Relaxed point defects in Ca3PtO6 (R-3)

Each is one defect in a periodic cell, named by the atoms that it adds and removes. Nearby atoms may have rearranged, and its site needn't be the most stable one. Unless it was free, the lattice is the bulk crystal's, which may come from another functional.

One O vacancy (Ca18O35Pt6, net moment 10 μB), relaxed in r2SCAN:
59
Lattice="-4.6945 8.1311 0 9.389 0 0 14.0835 -8.1311 -10.899" pbc="T T T"
O 13.597 -1.221 -10.293
O 15.784 -2.983 -10.152
O 13.107 -4.026 -10.143
O 9.978 -1.484 -9.77
O 17.224 0.214 -9.807
O 15.057 -6.879 -9.749
Ca 16.461 -5.096 -9.47
Ca 10.864 -3.582 -9.486
Ca 15.001 0.522 -9.51
Pt 14.13 -2.719 -9.13
Ca 11.859 -0.375 -9.131
Ca 13.229 -5.96 -8.682
Ca 17.348 -1.859 -8.717
O 10.977 -5.655 -8.479
O 18.2 -3.978 -8.424
O 13.098 1.396 -8.429
O 12.436 -2.362 -8.105
O 15.12 -1.406 -8.094
O 14.698 -4.227 -8.004
Pt 14.112 2.677 -7.309
O 8.367 -1.329 -6.502
O 8.75 1.52 -6.465
O 10.418 -4.199 -6.165
O 5.355 1.218 -6.178
O 12.565 2.887 -6.118
Ca 11.916 -2.534 -5.916
Ca 6.141 -0.915 -5.919
Ca 10.312 3.185 -5.85
Pt 9.333 -0.021 -5.386
Ca 8.585 -3.253 -5.115
Ca 7.029 2.371 -5.072
Ca 12.848 0.918 -4.957
O 13.509 -1.256 -4.862
O 6.306 -2.966 -4.829
O 8.479 4.107 -4.798
O 10.213 -1.543 -4.563
O 10.586 1.181 -4.519
O 7.657 0.181 -4.447
Pt 4.762 -2.728 -3.675
O 3.746 1.425 -2.862
O 6.385 2.497 -2.886
O 4.134 4.258 -2.907
O 5.749 -1.45 -2.556
O 0.669 3.939 -2.507
O 7.898 5.635 -2.534
Ca 5.646 5.961 -2.261
Ca 7.097 0.356 -2.189
Ca 1.536 1.843 -2.228
Pt 4.761 2.75 -1.816
Ca 3.913 -0.519 -1.525
Ca 8.003 3.58 -1.451
Ca 2.387 5.09 -1.446
O 8.868 1.469 -1.213
O 3.791 6.893 -1.232
O 1.669 -0.224 -1.109
O 5.377 1.218 -0.772
O 3.13 2.949 -0.759
O 5.781 4.07 -0.791
Pt 9.416 0 -0.035
